Relaxed structures: In0.4375Ga0.5625As/In0.6875Al0.3125P on In0.375Ga0.625As(001)

Each layer is strained to the substrate's lattice, and an alloy is one quasirandom cell.

A superlattice of the two layers (Al6As24Ga14In28P24), relaxed in r2SCAN:
96
Lattice="8.2222 0 0 0 8.2222 0 0 0 34.6251" pbc="T T T"
Ga 4.118 4.121 0.791
In 8.203 4.121 0.766
In 8.205 8.213 0.823
Ga 4.119 8.21 0.855
As 2.149 4.189 2.22
As 6.076 0.007 2.342
As 6.062 4.108 2.282
As 2.139 8.143 2.284
In 2.097 2.079 3.744
Ga 6.109 2.08 3.698
Ga 2.105 6.142 3.681
Ga 6.118 6.146 3.677
As 8.218 6.082 4.991
As 8.099 2.152 5.118
As 4.116 6.162 5.12
As 4.225 2.053 5.248
Ga 4.142 4.146 6.541
Ga 8.174 4.157 6.52
In 8.184 8.188 6.548
Ga 4.154 8.18 6.552
As 2.057 4.114 7.84
As 2.165 0.002 7.946
As 6.148 4.218 7.963
As 6.059 8.118 8.069
In 2.127 2.092 9.491
In 6.114 2.088 9.497
In 2.115 6.136 9.487
Ga 6.112 6.137 9.488
As 8.118 6.142 10.856
As 0.01 2.074 10.981
As 4.223 6.134 11.06
As 4.121 2.079 11.187
Ga 4.156 4.148 12.535
In 8.184 4.152 12.529
Ga 4.158 8.179 12.471
In 8.185 8.178 12.458
As 2.163 4.229 13.944
As 2.155 8.101 13.865
As 6.076 8.214 13.998
As 6.062 4.111 14.074
In 2.111 2.024 15.347
Ga 6.104 2.022 15.412
Ga 2.119 6.197 15.39
Ga 6.113 6.192 15.414
As 0.011 6.187 16.691
As 8.139 2.036 16.754
As 4.187 1.942 16.919
As 4.109 6.278 16.855
In 4.12 4.124 18.332
In 8.214 4.127 18.291
Al 4.123 8.209 18.384
In 8.213 8.207 18.353
P 2.164 0.001 19.743
P 2.046 4.106 19.774
P 6.177 4.112 19.786
P 6.06 8.214 19.758
In 6.135 6.159 21.249
In 2.091 2.059 21.266
In 6.133 2.059 21.264
In 2.093 6.161 21.255
P 0 2.048 22.707
P 8.214 6.175 22.673
P 4.113 2.16 22.82
P 4.127 6.059 22.787
Al 4.128 4.129 24.179
In 8.201 4.129 24.174
In 4.132 8.205 24.167
In 8.199 8.205 24.168
P 2.164 4.216 25.529
P 6.054 4.113 25.618
P 2.053 8.121 25.597
P 6.167 0.001 25.686
In 2.088 2.066 26.914
Al 6.136 2.06 26.918
Al 2.085 6.162 26.91
Al 6.139 6.164 26.914
P 0.001 6.14 28.127
P 8.121 2.082 28.215
P 4.113 6.262 28.222
P 4.216 1.961 28.311
In 4.129 4.132 29.649
Al 4.128 8.205 29.636
In 8.205 8.201 29.641
In 8.204 4.133 29.698
P 2.172 -0.001 30.998
P 6.048 8.209 31.03
P 2.08 4.112 31.127
P 6.141 4.12 31.163
In 2.119 2.02 32.562
In 6.102 2.018 32.574
In 2.124 6.202 32.562
In 6.106 6.202 32.577
P -0.001 6.195 33.942
P 0.002 2.028 33.957
P 4.106 2.035 34.175
P 4.121 6.187 34.16
